Relaxed structures from a DFT study of an O vacancy holding one H in amorphous In-Ga-Zn oxide (In:Ga:Zn = 2:1:3)

They can include metastable forms and reference structures, such as a clean host or a free molecule. Learned potentials proposed many of the starting structures, and made any amorphous part.

A periodic cell (Ga12HIn24O89Zn36, charge +1), relaxed in r2SCAN:
162
Lattice="12.6884 0 0 0 12.6884 0 0 0 12.6884" pbc="T T T"
O 4.389 5.5 0.014
Ga 6.194 5.984 0.073
Zn 8.868 10.309 0.136
O 1.431 1.806 0.283
Ga 1.207 3.622 0.534
In 6.069 2.386 0.572
O 12.164 12.228 0.563
O 6.968 0.294 0.688
O 12.076 3.828 0.74
O 2.176 9.454 0.728
O 4.136 11.998 0.686
O 5.612 7.82 0.932
O 12.058 9.622 0.854
Zn 8.352 4.177 0.969
Zn 11.07 5.463 1.028
O 8.843 8.436 1.03
In 0.63 7.986 1.375
Zn 3.878 8.409 1.464
In 8.821 0.952 1.569
Ga 3.492 5.46 1.613
In 5.967 11.298 1.619
O 9.465 11.545 1.583
O 4.405 2.473 1.746
O 7.21 5.87 1.679
O 10.867 1.485 1.78
Ga 11.258 11.074 1.84
Zn 2.871 10.937 1.905
In 0.433 0.84 1.952
O 2.206 4.221 1.957
O 2.586 7.048 1.987
Zn 7.181 8.332 2.032
Zn 3.8 0.741 2.061
O 7.458 2.626 2.133
O 11.698 6.859 2.132
O 9.764 4.453 2.211
Zn 10.231 8.198 2.342
O 4.376 9.897 2.592
O 2.223 12.573 2.788
In 11.115 3.126 3.012
O 7.123 10.136 2.976
O 4.636 5.218 3.097
Ga 6.356 5.846 3.314
O 10.648 9.878 3.263
O 12.256 11.962 3.289
O 5.329 12.649 3.28
O 0.351 2.413 3.384
Zn 6.617 1.469 3.451
Zn 4.269 3.308 3.476
O 0.655 8.3 3.623
O 8.259 0.425 3.689
Zn 1.426 4.005 3.718
Zn 9.232 5.31 3.815
In 8.867 11.05 3.82
O 6.622 7.62 3.948
Zn 2.29 7.143 3.983
O 9.755 7.202 4.038
Zn 5.446 9.199 4.076
In 11.9 6.761 4.386
In 12.591 10.107 4.352
O 11.061 4.76 4.486
O 1.126 5.696 4.536
O 7.49 5.135 4.6
O 5.626 2.541 4.724
Zn 11.64 0.512 4.757
O 2.75 2.968 4.842
Zn 2.178 12.435 4.795
O 10.578 2.192 4.971
O 1.799 10.581 5.12
O 3.721 7.581 5.194
In 8.274 7.812 5.337
In 5.356 12.061 5.282
O 10.111 12.137 5.386
Zn 8.932 1.075 5.457
O 8.42 9.858 5.648
Zn 6.923 3.692 5.689
O 4.966 10.091 5.714
O 0.646 0.656 5.809
O 11.484 9.356 5.941
O 3.651 0.32 6.019
Ga 1.388 2.342 6.026
Ga 11.157 3.668 5.964
In 3.036 9.353 6.201
In 4.287 2.479 6.345
Zn 0.919 5.621 6.54
O 11.976 6.65 6.52
Zn 10.165 10.59 6.545
O 0.202 3.609 6.591
O 6.925 12.275 6.605
O 7.98 2.337 6.652
O 5.268 4.374 6.777
In 4.257 6.423 6.833
O 8.642 7.055 7.188
O 1.439 8.247 7.234
Zn 7.547 10.583 7.298
O 2.566 5.421 7.434
Ga 12.453 8.974 7.443
O 2.523 2.28 7.512
O 10.372 4.33 7.472
Zn 12.572 12.678 7.563
Zn 6.894 1.047 7.89
O 0.089 10.761 7.95
O 11.152 1.235 8.034
Zn 8.756 3.494 8.044
O 3.85 8.495 8.046
In 10.568 6.462 8.057
O 5.074 1.618 8.169
O 9.358 11.164 8.219
In 3.255 0.37 8.319
H 3.616 11.208 8.302
O 5.663 6.422 8.421
Ga 5.63 4.589 8.621
Zn 9.626 0.387 8.711
Zn 2.351 3.937 8.653
O 6.955 9.368 8.716
O 11.47 8.254 8.831
In 7.449 7.318 8.932
Ga 2.257 7.914 8.886
O 1.22 0.113 9.046
In 11.719 2.973 9.141
O 7.199 3.894 9.126
In 4.994 9.927 9.195
O 7.982 0.9 9.513
Ga 0.872 11.033 9.648
O 0.989 3.137 9.727
O 4.176 4.109 9.69
O 9.75 3.294 9.846
O 11.875 5.29 9.785
O 9.205 6.561 9.781
Zn 9.52 10.392 9.902
O 2.143 6.466 9.987
O 1.403 9.179 9.999
Zn 4.774 2.266 10.064
O 5.365 11.704 10.256
O 3.306 1.092 10.427
Zn 10.124 5.004 10.64
O 12.028 10.856 10.746
In 7.927 2.788 10.803
In 11.886 8.734 10.835
In 1.263 1.378 10.868
Ga 0.593 5.83 10.863
O 4.348 8.915 10.895
O 11.796 1.466 11.033
Zn 3.407 5.324 11.053
O 9.816 9.091 11.234
O 6.122 1.714 11.286
O 6.885 7.13 11.341
O 1.992 11.426 11.281
O 9.199 11.767 11.33
In 7.097 12.354 11.261
Zn 2.695 9.514 11.515
Zn 3.879 12.219 11.48
Zn 11.031 12.434 11.545
O 1.697 4.789 11.915
In 8.901 7.347 11.879
Zn 5.937 8.836 11.948
O 12.684 7.215 12
O 6.881 4.2 12.283
O 9.675 5.525 12.4
O 9.059 2.333 12.532
O 6.899 10.411 12.486
Zn 0.607 10.841 12.547
Zn 11.006 2.39 12.588

A periodic cell (Ga12HIn24O89Zn36, charge +1), relaxed in HSE06:
162
Lattice="12.6884 0 0 0 12.6884 0 0 0 12.6884" pbc="T T T"
O 4.394 5.504 0.017
Ga 6.199 5.98 0.073
Zn 8.864 10.313 0.149
O 1.427 1.81 0.289
Ga 1.208 3.626 0.533
In 6.078 2.384 0.57
O 12.18 12.229 0.588
O 6.975 0.287 0.687
O 12.083 3.828 0.747
O 2.166 9.448 0.729
O 4.154 11.998 0.693
O 5.613 7.813 0.933
O 12.058 9.629 0.922
Zn 8.35 4.172 0.965
Zn 11.058 5.457 1.014
O 8.858 8.436 1.012
In 0.629 7.99 1.377
Zn 3.88 8.401 1.47
In 8.817 0.956 1.568
Ga 3.496 5.463 1.611
In 5.976 11.298 1.614
O 9.479 11.559 1.581
O 7.21 5.871 1.675
O 10.853 1.483 1.795
O 4.443 2.448 1.768
O 2.226 4.21 1.947
Zn 2.892 10.933 1.896
Ga 11.264 11.092 1.871
In 0.449 0.835 1.96
O 2.583 7.044 1.985
Zn 7.195 8.324 2.009
Zn 3.819 0.722 2.08
O 7.46 2.61 2.122
O 11.706 6.857 2.112
O 9.769 4.44 2.198
Zn 10.261 8.226 2.324
O 4.395 9.893 2.572
O 2.226 12.564 2.791
In 11.112 3.12 3.015
O 7.142 10.141 2.956
O 4.644 5.225 3.088
Ga 6.361 5.853 3.309
O 10.63 9.899 3.286
O 12.27 11.957 3.311
O 5.339 12.621 3.301
Zn 6.602 1.461 3.44
O 0.343 2.406 3.366
Zn 4.278 3.32 3.479
O 0.64 8.292 3.621
O 8.258 0.431 3.68
Zn 1.434 3.988 3.704
Zn 9.231 5.314 3.797
In 8.864 11.073 3.816
O 6.641 7.625 3.938
Zn 2.282 7.13 3.981
O 9.764 7.205 4.014
Zn 5.499 9.239 4.05
In 11.905 6.737 4.355
In 12.588 10.091 4.354
O 11.061 4.754 4.461
O 1.12 5.682 4.516
O 7.486 5.115 4.574
O 5.613 2.525 4.732
Zn 11.64 0.52 4.763
O 2.743 2.962 4.848
Zn 2.153 12.414 4.808
O 10.587 2.211 4.975
O 1.788 10.557 5.137
O 3.693 7.545 5.228
In 8.299 7.848 5.293
In 5.325 12.061 5.303
Zn 8.941 1.108 5.435
O 10.099 12.16 5.383
O 8.41 9.88 5.628
Zn 6.903 3.69 5.681
O 4.945 10.088 5.681
O 0.638 0.662 5.827
O 3.632 0.319 6.026
Ga 1.381 2.345 6.032
Ga 11.15 3.697 5.966
O 11.497 9.397 5.959
In 3.043 9.33 6.194
In 4.274 2.469 6.343
Zn 0.909 5.61 6.521
O 11.967 6.65 6.476
Zn 10.152 10.61 6.53
O 7.971 2.336 6.647
O 0.196 3.619 6.563
O 6.869 12.263 6.631
O 5.244 4.361 6.782
In 4.236 6.398 6.848
O 8.634 7.117 7.146
O 1.439 8.268 7.244
Zn 7.539 10.582 7.291
O 10.302 4.4 7.41
O 2.519 2.279 7.51
O 2.541 5.433 7.458
Ga 12.466 9.01 7.452
Zn 12.586 0.01 7.595
Zn 6.883 1.054 7.892
Zn 8.757 3.491 8.039
In 10.542 6.488 7.988
O 0.066 10.78 7.997
O 11.155 1.239 8.087
O 3.847 8.512 8.056
O 5.058 1.623 8.167
O 9.343 11.155 8.219
In 3.255 0.383 8.331
H 3.632 11.228 8.313
O 5.677 6.406 8.392
Ga 5.629 4.578 8.619
Zn 9.615 0.367 8.717
Zn 2.345 3.925 8.659
O 6.938 9.364 8.712
O 11.485 8.23 8.806
In 7.445 7.33 8.88
Ga 2.256 7.92 8.885
O 1.237 0.109 9.074
O 7.188 3.869 9.126
In 4.992 9.932 9.208
In 11.72 2.912 9.258
O 7.978 0.906 9.518
O 1 3.096 9.743
O 4.179 4.111 9.693
O 9.19 6.585 9.727
Ga 0.882 11.035 9.677
O 9.747 3.31 9.837
O 11.898 5.26 9.803
Zn 9.478 10.381 9.904
O 2.147 6.487 10.002
O 1.403 9.183 9.994
Zn 4.781 2.264 10.07
O 5.388 11.694 10.271
O 3.316 1.086 10.436
Zn 10.123 5.047 10.591
In 7.933 2.786 10.802
In 11.882 8.721 10.791
O 12.051 10.833 10.79
In 1.286 1.363 10.894
Ga 0.597 5.845 10.869
O 4.354 8.941 10.903
O 11.809 1.451 11.064
Zn 3.405 5.327 11.057
O 9.828 9.069 11.209
O 6.134 1.717 11.295
O 2 11.418 11.3
O 9.195 11.76 11.323
In 7.101 12.361 11.271
O 6.892 7.122 11.352
Zn 2.683 9.495 11.515
Zn 3.891 12.205 11.482
Zn 11.041 12.408 11.573
O 1.692 4.795 11.918
In 8.896 7.353 11.861
O 0.006 7.248 11.985
Zn 5.942 8.827 11.953
O 6.881 4.192 12.287
O 9.683 5.547 12.366
O 9.06 2.321 12.521
O 6.901 10.411 12.494
Zn 11.008 2.385 12.619
Zn 0.597 10.82 12.566

A periodic cell (Ga12HIn24O89Zn36, net moment 1 μB), relaxed in r2SCAN:
162
Lattice="12.6884 0 0 0 12.6884 0 0 0 12.6884" pbc="T T T"
O 4.38 5.483 0.042
Ga 6.192 5.934 0.134
Zn 8.879 10.248 0.093
O 1.436 1.823 0.293
Ga 1.201 3.643 0.491
O 6.975 0.302 0.625
In 6.045 2.363 0.582
O 4.136 12.053 0.647
O 12.187 12.233 0.558
O 12.071 3.826 0.669
O 2.175 9.473 0.681
O 5.645 7.818 0.882
O 12.062 9.628 0.896
Zn 8.362 4.143 0.991
Zn 11.084 5.422 1.095
O 8.842 8.389 1.065
In 0.624 7.994 1.37
Zn 3.897 8.416 1.354
O 9.495 11.544 1.413
In 8.824 0.932 1.527
In 5.97 11.307 1.535
Ga 3.466 5.473 1.629
O 4.36 2.517 1.72
O 7.198 5.83 1.736
O 10.868 1.486 1.783
Zn 2.878 10.962 1.844
Ga 11.257 11.089 1.821
O 2.147 4.266 1.942
Zn 3.783 0.768 2.035
In 0.418 0.855 1.954
O 2.593 7.088 1.982
Zn 7.168 8.332 2.022
O 7.459 2.612 2.125
O 11.689 6.855 2.156
O 9.761 4.416 2.258
Zn 10.224 8.194 2.381
O 4.402 9.918 2.467
O 2.214 12.575 2.771
O 7.128 10.165 2.92
In 11.062 3.069 3.093
O 4.604 5.235 3.123
O 5.353 0.015 3.184
Ga 6.319 5.88 3.347
O 10.6 9.908 3.251
O 12.224 11.973 3.295
O 0.329 2.418 3.402
Zn 6.671 1.476 3.468
Zn 4.275 3.306 3.468
O 8.323 0.41 3.615
O 0.624 8.306 3.627
Zn 1.403 4.012 3.712
Zn 9.213 5.322 3.826
In 8.844 11.032 3.834
O 6.601 7.655 3.949
Zn 2.269 7.17 3.982
Zn 5.462 9.258 3.975
O 9.74 7.211 4.088
In 11.885 6.75 4.414
In 12.542 10.108 4.354
O 11.019 4.744 4.537
O 1.114 5.707 4.533
O 5.638 2.558 4.716
O 7.474 5.224 4.651
Zn 11.581 0.461 4.798
O 2.74 2.97 4.816
Zn 2.134 12.421 4.779
O 10.535 2.146 5.029
O 1.74 10.583 5.125
O 3.686 7.595 5.213
In 5.321 12.155 5.19
In 8.228 7.743 5.41
O 10.069 12.07 5.418
Zn 8.842 1.003 5.51
O 4.862 10.196 5.506
O 8.351 9.817 5.632
Zn 6.911 3.742 5.695
O 0.602 0.635 5.823
O 3.621 0.357 5.966
Ga 1.378 2.312 5.997
Ga 11.134 3.634 6.001
O 11.464 9.334 5.952
In 3.036 9.396 6.19
In 4.264 2.516 6.33
O 7.064 12.579 6.265
O 0.205 3.592 6.533
Zn 0.91 5.585 6.542
O 11.991 6.655 6.546
Zn 10.12 10.519 6.599
O 8.005 2.467 6.657
O 5.249 4.408 6.761
In 4.205 6.436 6.843
Zn 7.475 10.831 7.09
O 8.626 6.995 7.272
O 1.475 8.259 7.256
O 2.55 5.372 7.437
Ga 12.467 8.946 7.442
O 2.504 2.282 7.493
O 10.431 4.284 7.547
H 5.984 10.523 7.646
Zn 12.505 12.64 7.576
Zn 6.915 1.148 7.801
O 3.895 8.617 8.041
O 0.055 10.736 7.97
O 5.09 1.677 8.13
Zn 8.761 3.53 8.1
In 10.623 6.421 8.12
O 11.021 1.06 8.15
O 9.135 11.038 8.182
In 3.227 0.368 8.304
O 5.597 6.446 8.444
Ga 5.582 4.596 8.607
Zn 2.284 3.9 8.671
O 11.475 8.252 8.834
Ga 2.33 8.002 8.91
O 1.171 0.12 9.048
Zn 9.567 0.131 9.013
In 7.475 7.045 9.093
In 11.654 2.792 9.195
O 7.228 4.119 9.173
In 5.281 9.855 9.214
O 7.896 1.003 9.463
O 7.217 9.055 9.64
Ga 0.89 11.035 9.646
O 0.924 3.074 9.725
O 4.143 4.111 9.682
O 11.937 5.351 9.793
Zn 8.905 10.066 9.846
O 9.743 3.308 9.905
O 9.324 6.504 9.865
Zn 4.759 2.272 10.033
O 2.208 6.534 9.993
O 1.448 9.223 10.007
O 5.338 11.722 10.213
O 3.285 1.13 10.408
Zn 10.27 4.971 10.725
In 7.89 2.843 10.81
In 11.825 8.779 10.821
O 12.111 10.848 10.817
In 1.249 1.329 10.899
Ga 0.636 5.92 10.855
O 4.413 8.923 10.88
O 9.183 11.812 10.982
O 11.773 1.411 11.058
Zn 3.433 5.353 11.051
In 7.077 12.403 11.2
O 6.088 1.746 11.276
O 9.785 9.095 11.299
O 2.015 11.481 11.286
O 6.943 6.933 11.408
Zn 3.887 12.246 11.435
Zn 2.779 9.584 11.478
Zn 11.011 12.341 11.518
Zn 6.095 8.76 11.822
O 1.708 4.817 11.883
In 8.947 7.291 11.93
O 0.003 7.281 11.995
O 6.873 4.156 12.333
O 6.938 10.419 12.435
O 9.051 2.309 12.519
O 9.69 5.46 12.463
Zn 10.997 2.371 12.591
Zn 0.637 10.831 12.559

A periodic cell (Ga12HIn24O89Zn36, net moment 1 μB), relaxed in HSE06:
162
Lattice="12.6884 0 0 0 12.6884 0 0 0 12.6884" pbc="T T T"
O 4.394 5.468 0.052
Ga 6.203 5.916 0.13
Zn 8.883 10.163 0.074
O 1.481 1.864 0.329
Ga 1.219 3.676 0.487
O 7.008 0.279 0.611
In 6.077 2.366 0.569
O 12.097 3.816 0.726
O 2.188 9.478 0.696
O 4.163 12.055 0.654
O 12.422 12.243 0.679
O 5.652 7.796 0.878
O 9.777 11.684 0.89
Zn 8.397 4.12 0.953
O 8.87 8.343 1.025
O 12.073 9.635 1.019
Zn 11.088 5.429 1.079
In 0.638 8.005 1.381
Zn 3.916 8.416 1.359
In 8.847 0.92 1.486
In 5.996 11.297 1.515
Ga 3.484 5.489 1.638
O 4.425 2.497 1.744
O 7.21 5.814 1.722
O 10.869 1.465 1.823
Ga 11.314 11.167 1.834
O 2.175 4.276 1.945
Zn 2.917 10.968 1.851
In 0.524 0.886 2.027
O 2.607 7.098 2.002
Zn 7.197 8.32 1.982
Zn 3.851 0.748 2.064
O 7.493 2.575 2.1
O 11.701 6.868 2.141
O 9.771 4.415 2.233
Zn 10.276 8.272 2.346
O 4.446 9.919 2.447
O 2.274 12.574 2.82
O 7.191 10.173 2.871
In 11.07 3.074 3.084
O 4.623 5.241 3.123
O 10.488 10.045 3.187
O 5.402 12.667 3.198
Ga 6.336 5.886 3.328
O 0.333 2.438 3.428
O 12.245 11.99 3.371
Zn 6.691 1.46 3.45
Zn 4.288 3.318 3.478
O 8.368 0.371 3.554
O 0.61 8.324 3.633
Zn 1.415 4.037 3.713
Zn 9.232 5.354 3.788
O 6.617 7.663 3.916
Zn 5.529 9.302 3.949
Zn 2.266 7.176 4.001
In 8.791 11.038 3.966
O 9.751 7.251 4.06
In 12.564 10.129 4.34
In 11.891 6.756 4.387
O 11.051 4.764 4.475
O 1.11 5.721 4.55
O 7.485 5.224 4.626
O 5.627 2.53 4.716
Zn 11.549 0.489 4.824
O 2.723 2.986 4.844
Zn 2.116 12.409 4.824
O 10.522 2.191 5.026
O 1.753 10.562 5.162
In 5.29 12.16 5.204
O 3.659 7.546 5.284
In 8.221 7.744 5.369
Zn 8.84 1.032 5.511
O 4.863 10.192 5.478
O 10.039 12.104 5.475
O 8.304 9.806 5.636
Zn 6.883 3.749 5.67
O 0.584 0.655 5.843
O 11.481 9.411 5.926
O 3.613 0.37 5.964
Ga 1.335 2.345 6.01
Ga 11.092 3.706 5.988
In 3.064 9.378 6.205
O 7.039 12.571 6.24
In 4.232 2.492 6.334
O 0.15 3.616 6.54
O 11.986 6.747 6.515
O 7.978 2.468 6.63
Zn 0.864 5.603 6.565
Zn 10.106 10.518 6.619
O 5.208 4.377 6.766
In 4.136 6.356 6.881
Zn 7.418 10.818 7.092
O 10.213 4.51 7.337
O 8.568 7.114 7.255
O 1.483 8.27 7.281
Ga 12.469 8.944 7.409
O 2.461 2.272 7.505
O 2.478 5.338 7.509
Zn 12.519 12.595 7.562
H 5.899 10.582 7.651
Zn 6.893 1.168 7.779
O 0.044 10.72 8.009
O 5.06 1.672 8.125
Zn 8.762 3.547 8.063
In 10.563 6.499 8.055
O 3.89 8.665 8.07
O 10.975 0.936 8.157
O 9.068 10.968 8.155
In 3.171 0.371 8.332
O 5.565 6.394 8.439
Ga 5.562 4.546 8.616
Zn 2.199 3.834 8.728
O 11.385 8.331 8.771
Ga 2.338 8.047 8.93
Zn 9.501 0.027 9.026
O 1.106 0.133 9.103
In 7.427 7.047 9.058
O 7.213 4.068 9.162
In 5.257 9.889 9.23
O 7.891 1.046 9.434
In 11.638 2.436 9.383
O 7.151 9.028 9.631
O 4.126 4.075 9.695
Ga 0.831 11.047 9.695
O 0.849 2.994 9.835
O 9.811 3.312 9.827
O 11.994 5.576 9.758
O 9.268 6.475 9.803
Zn 8.858 9.996 9.819
Zn 4.769 2.234 10.044
O 2.272 6.605 10.043
O 1.411 9.236 10.019
O 5.37 11.727 10.245
O 3.276 1.116 10.42
Zn 10.369 4.997 10.607
In 7.931 2.835 10.777
In 11.803 8.755 10.754
O 9.116 11.773 10.84
Ga 0.679 6.016 10.865
O 4.404 8.975 10.901
O 12.088 10.814 10.916
In 1.267 1.23 11.011
Zn 3.449 5.347 11.052
O 11.756 1.252 11.192
In 7.096 12.402 11.193
O 6.122 1.749 11.283
O 9.774 9.028 11.256
O 2.008 11.496 11.288
O 6.944 6.916 11.407
Zn 3.902 12.228 11.438
Zn 2.745 9.57 11.478
Zn 10.883 12.206 11.745
Zn 6.091 8.741 11.811
O 1.701 4.859 11.882
In 8.95 7.228 11.884
O 0.044 7.368 12.007
O 6.901 4.145 12.321
O 9.769 5.434 12.376
O 9.084 2.309 12.482
O 6.952 10.386 12.455
Zn 0.655 10.774 12.592
Zn 11.036 2.346 12.663

A periodic cell (Ga12HIn24O89Zn36, charge -1), relaxed in r2SCAN:
162
Lattice="12.6884 0 0 0 12.6884 0 0 0 12.6884" pbc="T T T"
O 4.378 5.472 0.033
Ga 6.189 5.935 0.119
Zn 8.892 10.249 0.096
O 1.442 1.817 0.292
Ga 1.2 3.635 0.494
O 6.982 0.301 0.645
In 6.052 2.355 0.591
O 2.217 9.454 0.617
O 4.146 12.037 0.638
O 12.204 12.22 0.561
O 12.072 3.821 0.683
O 5.645 7.844 0.798
O 12.113 9.631 0.916
Zn 8.359 4.15 0.997
Zn 11.08 5.425 1.088
O 8.839 8.379 1.063
Zn 3.912 8.412 1.321
In 0.643 7.982 1.364
O 9.508 11.533 1.44
In 8.831 0.922 1.542
In 5.977 11.286 1.538
Ga 3.468 5.47 1.623
O 4.359 2.499 1.722
O 7.181 5.845 1.732
O 10.877 1.475 1.789
Zn 2.886 10.94 1.816
Ga 11.273 11.074 1.83
O 2.148 4.265 1.94
Zn 3.795 0.745 2.034
In 0.424 0.843 1.955
O 2.602 7.088 1.974
Zn 7.142 8.332 1.985
O 7.466 2.609 2.139
O 11.695 6.851 2.152
O 9.761 4.416 2.259
Zn 10.214 8.179 2.381
O 4.391 9.894 2.482
O 2.216 12.551 2.752
O 7.119 10.141 2.927
In 11.066 3.062 3.091
O 4.604 5.22 3.112
O 5.357 12.683 3.18
O 10.604 9.888 3.256
O 12.232 11.96 3.304
O 0.338 2.415 3.396
Ga 6.318 5.864 3.351
Zn 6.671 1.461 3.469
Zn 4.274 3.296 3.467
O 8.316 0.393 3.629
O 0.625 8.3 3.628
Zn 1.407 4.013 3.71
Zn 9.212 5.31 3.837
In 8.832 11.009 3.842
O 6.595 7.638 3.943
Zn 2.276 7.176 3.982
Zn 5.43 9.22 4.001
O 9.738 7.198 4.092
In 11.886 6.739 4.409
In 12.536 10.094 4.375
O 11.023 4.728 4.533
O 1.117 5.707 4.523
O 7.47 5.191 4.647
O 5.64 2.547 4.705
Zn 11.576 0.443 4.804
O 2.739 2.978 4.814
Zn 2.14 12.399 4.765
O 10.538 2.133 5.024
O 1.746 10.565 5.127
O 3.703 7.595 5.182
In 5.325 12.137 5.19
In 8.218 7.752 5.405
O 10.069 12.054 5.419
Zn 8.834 0.96 5.53
O 8.31 9.818 5.644
O 4.887 10.179 5.551
Zn 6.915 3.712 5.706
O 0.603 0.619 5.819
O 3.625 0.384 5.894
Ga 1.381 2.295 5.979
Ga 11.138 3.618 6.002
O 11.443 9.343 5.975
In 3.042 9.385 6.213
In 4.269 2.49 6.323
O 7.045 12.481 6.313
O 0.211 3.577 6.524
Zn 0.923 5.579 6.537
O 11.988 6.616 6.534
Zn 10.041 10.498 6.605
O 7.989 2.406 6.659
O 5.254 4.368 6.764
In 4.212 6.469 6.871
Zn 7.275 10.679 7.17
O 8.644 7.007 7.262
O 1.452 8.27 7.264
O 2.566 5.342 7.414
O 2.5 2.245 7.484
O 10.421 4.26 7.543
Ga 12.46 8.98 7.46
Zn 12.49 12.65 7.586
Zn 6.903 1.056 7.829
O 3.915 8.449 7.963
O 0.068 10.756 7.979
O 11.009 1.084 8.135
O 5.066 1.592 8.114
Zn 8.772 3.455 8.103
In 10.627 6.412 8.111
O 9.121 11.024 8.203
H 3.295 11.258 8.154
In 3.197 0.347 8.296
O 5.659 6.401 8.432
Ga 5.607 4.568 8.601
Zn 2.301 3.881 8.652
O 11.482 8.243 8.838
Ga 2.357 7.994 8.905
Zn 9.561 0.111 8.966
In 5.46 9.957 8.996
O 1.125 0.151 9.07
In 7.492 7.088 9.079
In 11.666 2.793 9.205
O 7.227 4.018 9.162
O 7.922 0.997 9.476
Ga 0.917 11.048 9.646
O 0.941 3.079 9.724
O 4.159 4.077 9.67
O 11.944 5.335 9.794
O 9.333 6.49 9.846
O 7.308 9.03 9.833
O 9.758 3.299 9.92
Zn 8.975 10.066 9.869
Zn 4.788 2.227 10.012
O 2.219 6.516 9.988
O 1.468 9.221 9.997
O 5.395 11.761 10.219
O 3.292 1.108 10.377
Zn 10.265 4.974 10.724
O 4.476 9.024 10.682
In 7.902 2.825 10.825
Ga 0.65 5.901 10.848
In 11.876 8.768 10.818
O 12.142 10.844 10.823
In 1.266 1.329 10.897
Zn 3.442 5.315 11.036
O 9.206 11.798 11.038
O 11.787 1.414 11.067
In 7.105 12.386 11.219
O 6.097 1.742 11.288
O 9.857 9.087 11.331
O 2.044 11.484 11.271
O 6.95 6.875 11.385
Zn 2.874 9.603 11.414
Zn 3.934 12.226 11.411
Zn 11.034 12.337 11.516
Zn 6.117 8.785 11.688
O 1.717 4.794 11.878
In 8.935 7.306 11.903
O 0.032 7.261 11.998
O 6.877 4.143 12.349
O 9.06 2.303 12.536
O 9.691 5.476 12.459
O 6.948 10.415 12.466
Zn 11 2.366 12.594
Zn 0.673 10.826 12.551

A periodic cell (Ga12HIn24O89Zn36, charge -1), relaxed in HSE06:
162
Lattice="12.6884 0 0 0 12.6884 0 0 0 12.6884" pbc="T T T"
O 4.392 5.455 0.044
Ga 6.2 5.918 0.12
Zn 8.89 10.152 0.087
O 1.484 1.855 0.327
Ga 1.218 3.666 0.483
O 7.018 0.279 0.628
In 6.085 2.352 0.585
O 2.232 9.466 0.627
O 4.173 12.048 0.65
O 12.097 3.815 0.721
O 12.431 12.226 0.671
O 5.645 7.826 0.785
O 9.784 11.668 0.918
Zn 8.394 4.124 0.961
O 8.865 8.328 1.027
O 12.12 9.633 1.027
Zn 11.082 5.427 1.075
Zn 3.924 8.411 1.323
In 0.651 7.99 1.372
In 8.855 0.907 1.5
In 6.003 11.279 1.513
Ga 3.482 5.48 1.627
O 4.423 2.479 1.749
O 7.188 5.84 1.727
O 10.88 1.457 1.825
Zn 2.925 10.951 1.822
Ga 11.326 11.145 1.838
O 2.172 4.27 1.939
Zn 7.166 8.306 1.943
In 0.524 0.871 2.022
O 2.607 7.094 1.982
Zn 3.862 0.726 2.076
O 7.501 2.569 2.12
O 11.701 6.862 2.139
O 9.77 4.41 2.236
Zn 10.258 8.248 2.354
O 4.439 9.898 2.448
O 2.272 12.551 2.804
O 7.184 10.146 2.872
In 11.067 3.063 3.09
O 4.618 5.227 3.11
O 10.49 10.021 3.191
O 5.409 12.646 3.202
Ga 6.327 5.875 3.341
O 0.337 2.426 3.421
O 12.249 11.972 3.369
Zn 6.695 1.442 3.459
Zn 4.291 3.307 3.479
O 8.367 0.352 3.564
O 0.605 8.311 3.631
Zn 1.418 4.025 3.707
Zn 9.224 5.339 3.799
O 6.607 7.649 3.916
Zn 2.266 7.162 3.989
Zn 5.51 9.28 3.961
In 8.776 11.014 3.975
O 9.745 7.234 4.067
In 11.887 6.737 4.385
In 12.547 10.108 4.356
O 11.042 4.743 4.479
O 1.103 5.708 4.532
O 7.478 5.198 4.627
O 5.632 2.521 4.711
Zn 11.546 0.467 4.823
O 2.723 2.986 4.839
Zn 2.121 12.383 4.813
O 10.525 2.171 5.025
O 3.662 7.527 5.238
O 1.742 10.543 5.163
In 5.289 12.144 5.216
In 8.21 7.748 5.371
Zn 8.835 0.991 5.533
O 4.856 10.18 5.494
O 10.042 12.083 5.47
Zn 6.884 3.727 5.69
O 8.268 9.802 5.65
O 0.584 0.636 5.838
O 3.61 0.397 5.906
O 11.456 9.407 5.948
Ga 1.341 2.322 5.992
Ga 11.095 3.685 5.994
In 3.057 9.344 6.197
In 4.238 2.482 6.33
O 7.028 12.492 6.274
O 0.159 3.594 6.525
O 11.98 6.689 6.502
O 7.966 2.417 6.635
Zn 0.882 5.586 6.554
Zn 10.031 10.492 6.62
O 5.217 4.348 6.773
In 4.141 6.428 6.937
O 8.595 7.111 7.249
Zn 7.238 10.692 7.181
O 1.449 8.29 7.288
O 10.215 4.467 7.354
Ga 12.458 8.989 7.433
O 2.457 2.244 7.497
O 2.497 5.315 7.488
Zn 12.496 12.611 7.57
Zn 6.883 1.085 7.8
O 3.907 8.437 7.956
O 0.038 10.747 8.025
O 10.959 0.963 8.147
O 5.035 1.596 8.112
Zn 8.774 3.475 8.075
In 10.578 6.479 8.051
O 9.052 10.958 8.169
H 3.277 11.304 8.189
In 3.152 0.375 8.331
O 5.636 6.355 8.439
Ga 5.59 4.526 8.609
Zn 2.214 3.824 8.713
O 11.399 8.318 8.782
Ga 2.362 8.037 8.919
Zn 9.496 0.009 9.009
In 5.45 9.994 8.998
O 1.07 0.164 9.115
In 7.454 7.077 9.055
O 7.218 3.991 9.16
O 7.908 1.048 9.441
In 11.652 2.438 9.389
O 4.144 4.05 9.683
Ga 0.859 11.063 9.692
O 0.865 3 9.832
O 12.004 5.554 9.762
O 9.293 6.463 9.792
O 7.257 8.988 9.831
Zn 8.927 9.999 9.838
O 9.826 3.3 9.854
Zn 4.801 2.203 10.029
O 2.28 6.59 10.038
O 1.444 9.243 10.002
O 5.419 11.771 10.255
O 3.284 1.107 10.391
Zn 10.37 4.995 10.616
O 4.464 9.071 10.676
In 7.94 2.822 10.796
In 11.849 8.748 10.758
Ga 0.694 5.996 10.859
O 12.125 10.808 10.92
O 9.159 11.786 10.86
In 1.284 1.228 11.007
Zn 3.46 5.319 11.036
O 11.773 1.258 11.199
In 7.126 12.387 11.208
O 6.13 1.75 11.298
O 9.841 9.029 11.294
O 2.036 11.514 11.274
O 6.956 6.85 11.39
Zn 2.849 9.606 11.406
Zn 3.95 12.223 11.419
Zn 6.11 8.768 11.666
Zn 10.915 12.2 11.747
O 1.714 4.84 11.878
In 8.943 7.242 11.86
O 0.068 7.346 12.009
O 6.903 4.131 12.348
O 9.763 5.446 12.379
O 9.09 2.302 12.502
O 6.966 10.387 12.474
Zn 0.697 10.767 12.583
Zn 11.037 2.343 12.663
